Relaxed structures: Fm-3m Be2C(111) on R-3m NaInSe2(01-12)

7 cells of Be2C(111) on 2 of NaInSe2(01-12), with [12-3] along [2-1-10]; the film is strained by +3.8% and −1.6% in the plane and −0.1% along its normal. The learned potential PET-MAD placed the film on the substrate, for up to three pairs of terminations. DFT then relaxed up to 6 Å on each side of the interface, with the rest of the substrate held and the rest of the film rigid, and the same atoms of each slab alone.

The interface (112 Be, 56 C, 14 In, 14 Na and 28 Se atoms), relaxed in r2SCAN+rVV10:
224
Lattice="-7.959 0 0 -3.9795 -7.27 0 0 0 57.6" pbc="T T F"
Se -7.933 -1.846 7.008
Se -3.954 -1.846 7.008
Na -7.951 -6.668 8.616
Na -3.971 -6.668 8.616
In -5.948 -2.557 8.571
In -1.968 -2.557 8.571
Se -7.964 -4.003 10.051
Se -3.985 -4.003 10.051
Se -5.964 -0.607 10.416
Se -1.984 -0.607 10.416
Na -9.947 -5.362 11.854
Na -5.968 -5.362 11.854
In -7.957 -1.839 11.881
In -3.978 -1.839 11.881
Se -5.969 -2.914 13.45
Se -1.99 -2.914 13.45
Se -7.959 -6.888 13.563
Se -3.98 -6.888 13.563
Na -7.959 -4.357 15.141
Na -3.979 -4.357 15.141
In -5.969 -0.722 15.141
In -1.99 -0.722 15.141
Se -7.959 -1.825 16.72
Se -3.98 -1.825 16.72
Se -9.949 -5.799 16.833
Se -5.969 -5.799 16.833
In -7.959 -6.902 18.411
In -3.98 -6.902 18.411
Na -5.969 -3.268 18.411
Na -1.99 -3.268 18.411
Se -5.969 -0.736 19.99
Se -1.99 -0.736 19.99
Se -7.959 -4.71 20.102
Se -3.98 -4.71 20.102
In -9.949 -5.813 21.681
In -5.969 -5.813 21.681
Na -7.959 -2.178 21.681
Na -3.979 -2.178 21.681
Se -7.959 -6.917 23.259
Se -3.98 -6.917 23.259
Se -5.969 -3.62 23.372
Se -1.99 -3.62 23.372
In -3.977 -4.782 24.898
In -7.965 -4.692 24.932
Na -5.938 -1.124 24.973
Na -2.016 -1.141 24.956
Se -5.994 -5.873 26.45
Se -9.936 -5.846 26.524
Se -7.952 -2.487 26.613
Se -3.937 -2.27 27.071
In -5.924 -3.798 28.124
Na -7.984 -0.056 28.137
In -10.043 -3.826 28.279
Na -7.944 -6.952 28.534
Se -4.108 -4.955 29.698
Se -7.909 -4.29 29.772
Be -4.573 -4.882 32.026
Be -7.478 -3.865 32.058
Be -6.86 -6.942 32.24
Be -9.721 -5.909 32.245
Be -2.332 -2.816 32.244
Be -5.164 -1.775 32.239
Be -8 -0.727 32.243
C -11.389 -6.269 32.727
C -6.279 -5.222 32.692
C -9.152 -4.177 32.744
C -4.013 -3.114 32.718
C -6.853 -2.094 32.686
C -1.736 -1.062 32.68
C -4.578 -0.017 32.682
Be -5.114 -6.548 33.303
Be -7.973 -5.515 33.315
Be -2.902 -4.518 33.327
Be -5.714 -3.514 33.27
Be -8.53 -2.466 33.303
Be -3.427 -1.395 33.312
Be -6.267 -0.356 33.317
Be -3.432 -6.252 34.593
Be -6.276 -5.205 34.578
Be -9.138 -4.167 34.591
Be -4.019 -3.121 34.58
Be -6.84 -2.1 34.576
Be -1.721 -1.047 34.583
Be -4.565 -0.005 34.594
C -5.129 -6.583 35.214
C -7.972 -5.544 35.216
C -2.864 -4.505 35.225
C -5.703 -3.469 35.213
C -8.539 -2.425 35.213
C -3.421 -1.381 35.213
C -6.259 -0.353 35.216
Be -6.821 -6.921 35.832
Be -9.667 -5.882 35.835
Be -4.552 -4.843 35.832
Be -7.393 -3.806 35.828
Be -2.281 -2.765 35.829
Be -5.121 -1.728 35.83
Be -7.959 -0.696 35.83
Be -5.122 -6.573 37.074
Be -7.965 -5.534 37.074
Be -2.848 -4.496 37.074
Be -5.691 -3.457 37.074
Be -8.533 -2.419 37.074
Be -3.417 -1.38 37.074
Be -6.259 -0.342 37.074
C -6.822 -6.914 37.7
C -9.664 -5.876 37.7
C -4.548 -4.837 37.7
C -7.39 -3.799 37.7
C -2.274 -2.76 37.7
C -5.116 -1.721 37.7
C -7.959 -0.683 37.7
Be -8.523 -7.253 38.326
Be -3.406 -6.215 38.326
Be -6.248 -5.176 38.326
Be -9.091 -4.138 38.326
Be -3.974 -3.099 38.326
Be -6.817 -2.061 38.326
Be -1.701 -1.022 38.326
Be -6.828 -6.919 39.567
Be -9.67 -5.88 39.567
Be -4.554 -4.842 39.567
Be -7.396 -3.803 39.567
Be -2.28 -2.765 39.567
Be -5.122 -1.726 39.567
Be -7.965 -0.688 39.567
C -8.527 -7.261 40.194
C -3.411 -6.222 40.194
C -6.253 -5.183 40.194
C -9.096 -4.145 40.194
C -3.979 -3.106 40.194
C -6.822 -2.068 40.194
C -1.705 -1.029 40.194
Be -5.112 -6.561 40.819
Be -7.954 -5.523 40.819
Be -2.838 -4.484 40.819
Be -5.68 -3.445 40.819
Be -8.523 -2.407 40.819
Be -3.406 -1.368 40.819
Be -6.248 -0.33 40.819
Be -8.533 -7.265 42.061
Be -3.417 -6.227 42.061
Be -6.259 -5.188 42.061
Be -9.102 -4.15 42.061
Be -3.985 -3.111 42.061
Be -6.828 -2.072 42.061
Be -1.711 -1.034 42.061
C -5.116 -6.568 42.687
C -7.959 -5.529 42.687
C -2.842 -4.491 42.687
C -5.685 -3.452 42.687
C -8.527 -2.414 42.687
C -3.411 -1.375 42.687
C -6.253 -0.337 42.687
Be -6.817 -6.907 43.313
Be -9.659 -5.869 43.313
Be -4.543 -4.83 43.313
Be -7.386 -3.792 43.313
Be -2.269 -2.753 43.313
Be -5.112 -1.714 43.313
Be -7.954 -0.676 43.313
Be -5.122 -6.573 44.555
Be -7.965 -5.534 44.555
Be -2.848 -4.496 44.555
Be -5.691 -3.457 44.555
Be -8.533 -2.419 44.555
Be -3.417 -1.38 44.555
Be -6.259 -0.342 44.555
C -6.822 -6.914 45.181
C -9.664 -5.876 45.181
C -4.548 -4.837 45.181
C -7.39 -3.799 45.181
C -2.274 -2.76 45.181
C -5.116 -1.721 45.181
C -7.959 -0.683 45.181
Be -8.523 -7.253 45.807
Be -3.406 -6.215 45.807
Be -6.248 -5.176 45.807
Be -9.091 -4.138 45.807
Be -3.974 -3.099 45.807
Be -6.817 -2.061 45.807
Be -1.701 -1.022 45.807
Be -6.819 -6.911 47.039
Be -9.662 -5.872 47.039
Be -4.545 -4.834 47.039
Be -7.388 -3.795 47.039
Be -2.271 -2.757 47.039
Be -5.114 -1.718 47.039
Be -7.956 -0.68 47.039
C -8.517 -7.249 47.652
C -3.4 -6.211 47.652
C -6.243 -5.172 47.652
C -9.085 -4.134 47.652
C -3.969 -3.095 47.652
C -6.811 -2.057 47.652
C -1.695 -1.018 47.652
Be -5.095 -6.545 48.288
Be -7.937 -5.506 48.288
Be -2.821 -4.468 48.288
Be -5.663 -3.429 48.288
Be -8.506 -2.391 48.288
Be -3.389 -1.352 48.288
Be -6.232 -0.314 48.288
Be -8.51 -7.244 49.535
Be -11.353 -6.205 49.535
Be -6.236 -5.167 49.535
Be -9.079 -4.128 49.535
Be -3.962 -3.09 49.535
Be -6.805 -2.051 49.535
Be -1.688 -1.013 49.535
C -5.084 -6.539 50.159
C -7.926 -5.5 50.159
C -2.81 -4.462 50.159
C -5.652 -3.423 50.159
C -8.495 -2.385 50.159
C -3.378 -1.346 50.159
C -6.221 -0.308 50.159
Be -6.775 -6.87 50.625
Be -9.617 -5.831 50.625
Be -4.501 -4.793 50.625
Be -7.343 -3.754 50.625
Be -2.227 -2.716 50.625
Be -5.069 -1.677 50.625
Be -7.912 -0.638 50.625

The strained slab of Fm-3m Be2C(111) alone (112 Be and 56 C atoms), relaxed in r2SCAN+rVV10:
168
Lattice="-7.959 0 0 -3.9795 -7.27 0 0 0 32" pbc="T T F"
Be -6.878 -6.972 6.785
Be -9.72 -5.933 6.785
Be -4.604 -4.894 6.785
Be -7.446 -3.856 6.785
Be -2.33 -2.817 6.785
Be -5.172 -1.779 6.785
Be -8.015 -0.74 6.785
C -3.452 -6.265 7.25
C -6.294 -5.227 7.25
C -9.137 -4.188 7.25
C -4.02 -3.15 7.251
C -6.863 -2.111 7.25
C -1.746 -1.072 7.25
C -4.589 -0.034 7.25
Be -5.142 -6.597 7.881
Be -7.984 -5.559 7.881
Be -2.868 -4.52 7.881
Be -5.71 -3.482 7.881
Be -8.553 -2.443 7.881
Be -3.437 -1.405 7.881
Be -6.279 -0.366 7.881
Be -3.439 -6.258 9.155
Be -6.282 -5.219 9.155
Be -9.124 -4.18 9.155
Be -4.008 -3.142 9.155
Be -6.851 -2.103 9.155
Be -1.734 -1.065 9.155
Be -4.577 -0.026 9.155
C -5.136 -6.594 9.769
C -7.979 -5.556 9.769
C -2.862 -4.517 9.769
C -5.705 -3.478 9.769
C -8.547 -2.44 9.769
C -3.431 -1.401 9.769
C -6.273 -0.363 9.769
Be -6.832 -6.93 10.396
Be -9.674 -5.891 10.396
Be -4.558 -4.852 10.396
Be -7.4 -3.814 10.396
Be -2.284 -2.775 10.396
Be -5.126 -1.737 10.396
Be -7.969 -0.698 10.396
Be -5.127 -6.587 11.633
Be -7.969 -5.548 11.633
Be -2.853 -4.51 11.633
Be -5.695 -3.471 11.633
Be -8.538 -2.432 11.633
Be -3.421 -1.394 11.633
Be -6.264 -0.355 11.633
C -6.826 -6.928 12.259
C -9.669 -5.889 12.259
C -4.552 -4.851 12.259
C -7.395 -3.812 12.259
C -2.278 -2.774 12.259
C -5.121 -1.735 12.259
C -7.963 -0.697 12.259
Be -8.527 -7.267 12.885
Be -3.41 -6.229 12.885
Be -6.253 -5.19 12.885
Be -9.095 -4.152 12.885
Be -3.979 -3.113 12.885
Be -6.821 -2.075 12.885
Be -1.705 -1.036 12.885
Be -6.832 -6.933 14.127
Be -9.675 -5.894 14.127
Be -4.558 -4.856 14.127
Be -7.401 -3.817 14.127
Be -2.284 -2.779 14.127
Be -5.127 -1.74 14.127
Be -7.969 -0.702 14.127
C -3.415 -6.236 14.753
C -6.258 -5.197 14.753
C -9.1 -4.159 14.753
C -3.984 -3.12 14.753
C -6.826 -2.081 14.753
C -1.71 -1.043 14.753
C -4.552 -0.004 14.753
Be -5.116 -6.575 15.379
Be -7.958 -5.536 15.379
Be -2.842 -4.498 15.379
Be -5.684 -3.459 15.379
Be -8.527 -2.421 15.379
Be -3.41 -1.382 15.379
Be -6.253 -0.343 15.379
Be -3.421 -6.24 16.62
Be -6.264 -5.202 16.62
Be -9.106 -4.163 16.62
Be -3.99 -3.125 16.62
Be -6.832 -2.086 16.62
Be -1.716 -1.048 16.62
Be -4.558 -0.009 16.62
C -5.121 -6.582 17.247
C -7.963 -5.543 17.247
C -2.847 -4.505 17.247
C -5.689 -3.466 17.247
C -8.532 -2.428 17.247
C -3.415 -1.389 17.247
C -6.258 -0.35 17.247
Be -6.821 -6.921 17.872
Be -9.664 -5.883 17.872
Be -4.547 -4.844 17.872
Be -7.39 -3.805 17.872
Be -2.273 -2.767 17.872
Be -5.116 -1.728 17.872
Be -7.958 -0.69 17.872
Be -5.127 -6.587 19.114
Be -7.969 -5.548 19.114
Be -2.853 -4.51 19.114
Be -5.695 -3.471 19.114
Be -8.538 -2.432 19.114
Be -3.421 -1.394 19.114
Be -6.264 -0.355 19.114
C -6.826 -6.928 19.74
C -9.669 -5.889 19.74
C -4.552 -4.851 19.74
C -7.395 -3.812 19.74
C -2.278 -2.774 19.74
C -5.121 -1.735 19.74
C -7.963 -0.697 19.74
Be -8.527 -7.267 20.366
Be -3.41 -6.229 20.366
Be -6.253 -5.19 20.366
Be -9.095 -4.152 20.366
Be -3.979 -3.113 20.366
Be -6.821 -2.075 20.366
Be -1.705 -1.036 20.366
Be -6.824 -6.925 21.599
Be -9.666 -5.886 21.599
Be -4.55 -4.848 21.599
Be -7.392 -3.809 21.599
Be -2.276 -2.771 21.599
Be -5.118 -1.732 21.599
Be -7.961 -0.693 21.599
C -8.521 -7.263 22.211
C -11.363 -6.225 22.211
C -6.247 -5.186 22.211
C -9.089 -4.147 22.211
C -3.973 -3.109 22.211
C -6.815 -2.07 22.211
C -1.699 -1.032 22.211
Be -5.099 -6.559 22.847
Be -7.941 -5.52 22.847
Be -2.825 -4.482 22.847
Be -5.668 -3.443 22.847
Be -8.51 -2.404 22.847
Be -3.393 -1.366 22.847
Be -6.236 -0.327 22.847
Be -8.515 -7.258 24.094
Be -11.357 -6.219 24.094
Be -6.241 -5.181 24.094
Be -9.083 -4.142 24.094
Be -3.967 -3.104 24.094
Be -6.809 -2.065 24.094
Be -1.693 -1.026 24.094
C -5.088 -6.553 24.718
C -7.931 -5.514 24.718
C -2.814 -4.476 24.718
C -5.657 -3.437 24.718
C -8.499 -2.399 24.718
C -3.383 -1.36 24.718
C -6.225 -0.321 24.718
Be -6.779 -6.884 25.184
Be -9.622 -5.845 25.184
Be -4.505 -4.806 25.184
Be -7.348 -3.768 25.184
Be -2.231 -2.729 25.184
Be -5.074 -1.691 25.184
Be -7.916 -0.652 25.184
